Relaxed structures: Fd-3m Si(100) on P4/nmm BiOBr(001)

1 cell of Si(100) on 1 of BiOBr(001), with [01-1] along [100]; the film is strained by +2.2% and +2.2% in the plane and −1.9% along its normal. The learned potential PET-MAD placed the film on the substrate, for up to three pairs of terminations. DFT then relaxed up to 6 Å on each side of the interface, with the rest of the substrate held and the rest of the film rigid, and the same atoms of each slab alone.

The interface (Bi6Br6H2O6Si17), relaxed in r2SCAN+rVV10:
37
Lattice="3.9257 0 0 0 3.9257 0 0 0 60.48" pbc="T T F"
Br 1.959 0.004 6.894
Bi 3.92 1.962 8.487
O 3.923 0.003 9.729
O 1.96 1.964 9.728
Bi 1.96 0.003 10.974
Br 0 1.963 12.515
Br 1.963 0 15.068
Bi 0 1.963 16.616
O 0 0 17.864
O 1.963 1.963 17.864
Bi 1.963 0 19.113
Br 0 1.963 20.661
Br 1.963 0 23.214
Bi 0.001 1.98 24.736
O 0.001 0.015 25.977
O 1.964 1.982 25.979
Bi 1.963 0.019 27.212
Br 0.002 1.995 28.759
Si 3.875 0.72 31.335
Si 1.913 1.596 32.386
Si 1.917 3.53 33.762
Si 3.88 3.538 35.109
Si 3.88 1.576 36.452
Si 1.917 1.576 37.784
Si 1.917 3.539 39.116
Si 3.88 3.539 40.448
Si 3.88 1.576 41.779
Si 1.917 1.576 43.112
Si 1.917 3.539 44.443
Si 3.88 3.539 45.775
Si 3.88 1.576 47.107
Si 1.916 1.582 48.435
Si 1.943 3.545 49.767
Si 3.909 3.549 51.1
Si 3.596 1.586 52.369
H 2.133 1.589 52.621
H 0.272 1.584 53.726

The strained slab of Fd-3m Si(100) alone (H2Si17), relaxed in r2SCAN+rVV10:
19
Lattice="3.9257 0 0 0 3.9257 0 0 0 35.84" pbc="T T F"
Si 3.881 2.135 6.66
Si 1.918 1.572 7.862
Si 1.918 3.547 9.224
Si 3.881 3.549 10.569
Si 3.884 1.585 11.919
Si 1.921 1.585 13.251
Si 1.921 3.548 14.582
Si 3.884 3.548 15.915
Si 3.884 1.585 17.246
Si 1.921 1.585 18.578
Si 1.921 3.548 19.91
Si 3.884 3.548 21.242
Si 3.884 1.585 22.574
Si 1.92 1.591 23.902
Si 1.947 3.555 25.234
Si 3.913 3.559 26.567
Si 3.601 1.595 27.836
H 2.137 1.598 28.087
H 0.276 1.593 29.193
